Relaxed point defects in Sc5Sn3 (P63/mcm)

Each is one defect in a periodic cell, named by the atoms that it adds and removes. Nearby atoms may have rearranged, and its site needn't be the most stable one. Unless it was free, the lattice is the bulk crystal's, which may come from another functional.

One Sc vacancy (Sc29Sn18), relaxed in r2SCAN:
47
Lattice="8.4239 0 -6.0943 -4.2119 7.2953 -6.0943 4.2119 7.2953 6.0943" pbc="T T T"
Sn 6.748 11.728 -7.654
Sn 6.743 2.892 -7.562
Sc 5.225 5.563 -7.594
Sn -0.891 7.286 -7.614
Sc 2.216 7.3 -7.62
Sc 5.23 9.013 -7.632
Sc 0 4.864 -6.054
Sc 0.029 9.71 -6.094
Sc 7.43 1.744 -4.595
Sn 5.876 4.394 -4.627
Sc 3.233 5.555 -4.557
Sc -2.215 7.318 -4.557
Sc 6.219 7.284 -4.595
Sn 9.291 7.305 -4.627
Sc 3.21 9.022 -4.569
Sn 5.865 10.176 -4.574
Sn 1.668 11.719 -4.574
Sc 7.43 12.859 -4.569
Sn 1.642 2.882 -4.535
Sn 0.895 7.276 -4.535
Sc 8.424 4.864 -3.216
Sc 4.212 2.436 -3.047
Sc -0.003 9.725 -3.047
Sc 8.427 9.725 -3.047
Sc 4.212 12.159 -3.047
Sc 0 4.864 -2.879
Sn 6.782 2.882 -1.56
Sn 7.529 7.276 -1.56
Sc 0.994 1.744 -1.5
Sn 2.548 4.394 -1.468
Sc 5.191 5.555 -1.537
Sn -0.867 7.305 -1.468
Sc 2.205 7.284 -1.5
Sc 10.639 7.318 -1.537
Sc 5.214 9.022 -1.526
Sn 2.559 10.176 -1.52
Sn 6.756 11.719 -1.52
Sc 0.994 12.859 -1.526
Sc 8.424 4.864 -0.041
Sc 8.395 9.71 0
Sc 0 9.761 0
Sn 1.681 2.892 1.468
Sc 3.199 5.563 1.5
Sc 6.208 7.3 1.526
Sn 9.315 7.286 1.52
Sc 3.194 9.013 1.537
Sn 1.675 11.728 1.56

One Sn vacancy (Sc30Sn17, net moment 3.9 μB), relaxed in r2SCAN:
47
Lattice="8.4239 0 -6.0943 -4.2119 7.2953 -6.0943 4.2119 7.2953 6.0943" pbc="T T T"
Sc 2.216 7.295 -7.739
Sn 6.765 2.877 -7.63
Sc 5.213 5.562 -7.624
Sc 5.213 9.029 -7.624
Sn 6.765 11.713 -7.63
Sn -0.867 7.295 -7.544
Sc 0.029 4.875 -6.079
Sc 8.415 4.858 -6.097
Sc 0.029 9.715 -6.079
Sc 8.415 9.733 -6.097
Sc 7.427 1.745 -4.582
Sn 1.665 2.87 -4.566
Sn 5.841 4.436 -4.57
Sc 3.164 5.569 -4.569
Sc -2.21 7.295 -4.567
Sc 6.204 7.295 -4.585
Sn 9.313 7.295 -4.567
Sc 3.164 9.021 -4.569
Sn 5.841 10.155 -4.57
Sn 1.665 11.721 -4.566
Sc 7.427 12.845 -4.582
Sc 0.033 4.877 -3.054
Sc 8.415 4.862 -3.051
Sc 0.033 9.713 -3.054
Sc 8.415 9.729 -3.051
Sc 4.207 2.43 -3.037
Sc 4.207 12.16 -3.037
Sn -0.873 7.295 -1.585
Sc 1.003 1.732 -1.516
Sn 6.765 2.869 -1.521
Sn 2.554 4.421 -1.509
Sc 5.209 5.562 -1.521
Sn 7.522 7.295 -1.527
Sc 10.628 7.295 -1.524
Sc 5.209 9.029 -1.521
Sn 2.554 10.169 -1.509
Sn 6.765 11.722 -1.521
Sc 1.003 12.859 -1.516
Sc 2.213 7.295 -1.403
Sc 8.421 4.867 -0.001
Sc 8.421 9.724 -0.001
Sn 1.672 2.873 1.526
Sc 3.213 5.561 1.537
Sc 6.223 7.295 1.539
Sn 9.325 7.295 1.519
Sc 3.213 9.03 1.537
Sn 1.672 11.717 1.526
